Computed properties of Ca2Ag3Au5P4 (Pm)

Ca2Ag3Au5P4 was modelled from CaAg4P2 (P42/mnm; itself a constructed crystal) by replacing 62.5% of the Ag by Au in an ordered pattern.

We optimised the atoms and lattice with plane-wave r2SCAN in VASP, keeping the symmetry. We then ran the hybrid HSE06 (VASP) on the result. For comparison we relaxed it with PBEsol (GPAW) and the machine-learned potential PET-MAD-S 1.6.

Computing times, on virtual CPUs of a shared Intel Xeon server
Method | k-points | One run
r2SCAN (VASP) | 4×4×8 | not given
r2SCAN (GPAW) | 4×4×8 | 8 min on 8 CPUs
PBEsol (GPAW) | 4×4×8 | 3 min on 8 CPUs
MS-B86bl (VASP) | 4×4×8 | not given
HSE06 (VASP) | 4×4×8 | not given
PET-MAD-S 1.6 | n/a | under 1 s on 1 CPU
One run is the wall time to compute the 14-atom cell from scratch, at fixed geometry with those k-points, plus any analysis of its bands, orbitals and charges, which differs between methods. HSE06 (VASP) takes its exact exchange from every second k-point along each axis.

A machine-learned potential finds that this structure, once disturbed, distorts and gains at least 40 meV per atom. The formation energy's elemental references include orthorhombic P. HSE06 tends to make a metal's bands too wide and its moments too large, so a GGA is often nearer to measurement. The density of states is a broadened average over interpolated bands, and can be 20% or more from the value at the Fermi level itself.

The crystal is monoclinic (Pm). Its primitive cell in extended XYZ format, in Å:
14
Lattice="8.2504 -0.01 0 -0.0105 7.8181 0 0 0 4.1186" pbc="T T T"
P 2.245 2.121 0
P 5.984 5.821 0
P 1.834 6.007 2.059
P 6.379 1.897 2.059
Ca 0.092 7.74 0
Ca 4.049 3.904 2.059
Au 1.673 4.475 0
Au 6.408 3.456 0
Au 0.446 2.385 2.059
Au 5.906 7.334 2.059
Au 2.559 0.536 2.059
Ag 7.726 5.093 2.059
Ag 3.609 6.514 0
Ag 4.641 1.287 0

Method | Formation energy (eV/atom) | Volume per atom (Å³) | Density of states within 0.4 eV of E_F (states/eV per atom)
r2SCAN | −0.364 | 18.98 | 0.17
HSE06 | n/a | n/a | 0.13
PBEsol | −0.351 | 18.36 | 0.20
PET-MAD-S 1.6 | −0.371 | 19.07 | n/a

It has no band gap in r2SCAN. It has none in HSE06 either.

At 0 K, PET-MAD-S 1.6 finds it unstable, with imaginary vibration at the zone centre (down to 32i cm⁻¹).